Relaxed structures: In0.5625Ga0.4375As0.625P0.375/In0.9375Al0.0625As0.5625P0.4375 on InP(110)

Each layer is strained to the substrate's lattice, and an alloy is one quasirandom cell.

Bulk In0.5625Ga0.4375As0.625P0.375, strained in its (110) plane (10 As, 7 Ga, 9 In and 6 P atoms), relaxed in r2SCAN+rVV10:
32
Lattice="8.3226 0 0 0 11.77 0 0 0 8.1561" pbc="T T T"
As 6.146 4.546 0.999
Ga 4.077 5.894 1.047
P 2.19 10.22 1.01
In 0.032 11.674 1.02
Ga 4.12 11.666 1.015
P 2.185 4.426 1.105
In 0.086 5.892 1.051
P 6.126 10.33 1.11
As 4.043 1.428 2.95
As 0.127 1.578 3.04
In 6.193 2.941 3.042
Ga 2.144 2.992 2.989
As 4.143 7.388 3.044
As 0.003 7.59 3.023
Ga 2.127 8.881 3.041
Ga 6.183 8.863 2.987
As 2.184 4.397 5.012
As 6.239 10.25 5.004
As 6.136 4.512 5.124
In 0.033 5.943 5.061
Ga 4.121 5.926 5.071
P 2.104 10.135 5.108
In 0.094 11.723 5.098
In 4.087 11.717 5.109
As 4.034 7.282 7.148
P 0.012 1.451 7.153
In 2.131 2.896 7.203
In 6.189 2.854 7.163
As 0.119 7.48 7.162
In 6.184 8.814 7.2
Ga 2.134 8.861 7.153
P 4.144 1.311 7.256

A superlattice of the two layers (2 Al, 38 As, 14 Ga, 48 In and 26 P atoms), relaxed in r2SCAN:
128
Lattice="8.3226 0 0 0 11.77 0 0 0 33.3733" pbc="T T T"
In 0.065 5.916 0.902
P 2.195 4.48 1.05
As 6.142 4.558 0.958
Ga 4.106 5.929 1.008
P 6.133 10.307 1.044
In 0.014 11.671 1.048
Ga 4.146 11.695 0.957
P 2.188 10.276 1.096
As 4.052 1.453 2.899
Ga 2.155 3.032 2.929
As 0.015 7.602 2.911
Ga 6.186 8.872 2.943
As 0.135 1.616 3.023
In 6.199 2.96 3.002
As 4.146 7.408 3.017
Ga 2.136 8.905 3.062
As 2.191 4.422 4.963
In 0.037 5.968 4.975
Ga 4.126 5.952 5.034
As 6.246 10.273 4.951
As 6.14 4.538 5.079
P 2.102 10.16 5.106
In 4.091 11.739 5.061
In 0.097 11.752 5.074
P 0.012 1.479 7.125
In 6.193 2.885 7.125
As 4.038 7.31 7.106
As 0.121 7.49 7.101
In 6.192 8.837 7.15
Ga 2.132 8.881 7.13
P 4.149 1.338 7.205
In 2.132 2.92 7.15
As 6.143 4.565 9.127
P 2.185 10.249 9.123
In 0.028 11.705 9.148
Ga 4.122 11.69 9.121
P 2.183 4.453 9.206
In 0.08 5.916 9.167
Ga 4.077 5.915 9.152
P 6.128 10.353 9.218
As 4.039 1.448 11.062
Ga 2.146 3.022 11.089
As 4.141 7.412 11.14
Ga 2.125 8.904 11.135
Ga 6.183 8.884 11.095
As 0.126 1.613 11.164
In 6.186 2.965 11.179
As 0.002 7.608 11.154
As 2.18 4.44 13.103
As 6.24 10.28 13.107
In 0.028 5.97 13.21
Ga 4.124 5.962 13.167
P 2.087 10.161 13.186
In 0.085 11.747 13.211
In 4.083 11.736 13.224
As 6.137 4.551 13.256
As 4.054 7.371 15.19
Ga 2.097 8.85 15.185
P 4.158 1.417 15.306
P 0 1.452 15.277
In 2.098 2.905 15.257
In 6.221 2.898 15.289
In 6.221 8.85 15.3
As 0.105 7.448 15.362
As 2.094 10.188 17.264
In 8.3 11.735 17.342
As 2.092 4.365 17.421
As 6.238 4.412 17.413
In 4.144 5.946 17.405
P 6.234 10.261 17.429
In 4.187 11.759 17.415
In 0.024 5.919 17.483
As 8.301 1.407 19.529
P 4.186 7.333 19.539
In 2.1 8.756 19.49
As 4.19 1.462 19.596
In 2.061 2.95 19.607
In 6.271 3.034 19.624
In 6.218 8.849 19.565
As 8.294 7.258 19.732
As 2.101 10.235 21.645
As 1.991 4.503 21.717
P 6.33 4.502 21.713
In 4.204 5.928 21.678
P 6.22 10.23 21.708
In 8.277 11.691 21.666
In 4.205 11.753 21.746
Al 8.269 5.879 21.781
P 8.295 7.255 23.724
P 4.186 1.446 23.817
As 8.308 1.42 23.795
In 2.119 2.914 23.802
In 6.215 2.966 23.753
P 4.177 7.326 23.81
In 2.062 8.713 23.764
In 6.25 8.785 23.807
As 6.225 4.397 25.929
In 8.317 5.912 25.897
As 2.086 10.201 25.93
P 6.232 10.203 25.94
In 4.207 11.749 25.915
In 8.274 11.697 25.933
As 2.095 4.393 25.952
In 4.164 5.959 25.958
As 4.188 1.448 28.109
As 8.296 1.408 28.079
In 2.063 2.951 28.126
In 6.262 3.022 28.137
P 4.183 7.325 28.108
In 2.097 8.745 28.117
In 6.217 8.831 28.102
As 8.292 7.23 28.176
P 6.323 4.484 30.225
In 4.197 5.912 30.234
Al 8.271 5.871 30.242
P 6.213 10.219 30.241
In 8.273 11.694 30.218
As 1.993 4.478 30.257
As 2.099 10.235 30.255
In 4.202 11.754 30.271
P 8.312 7.3 32.149
As 8.317 1.453 32.326
In 6.179 2.952 32.279
In 6.214 8.77 32.349
P 4.173 1.362 32.407
In 2.152 2.93 32.383
P 4.151 7.259 32.416
In 2.09 8.744 32.395
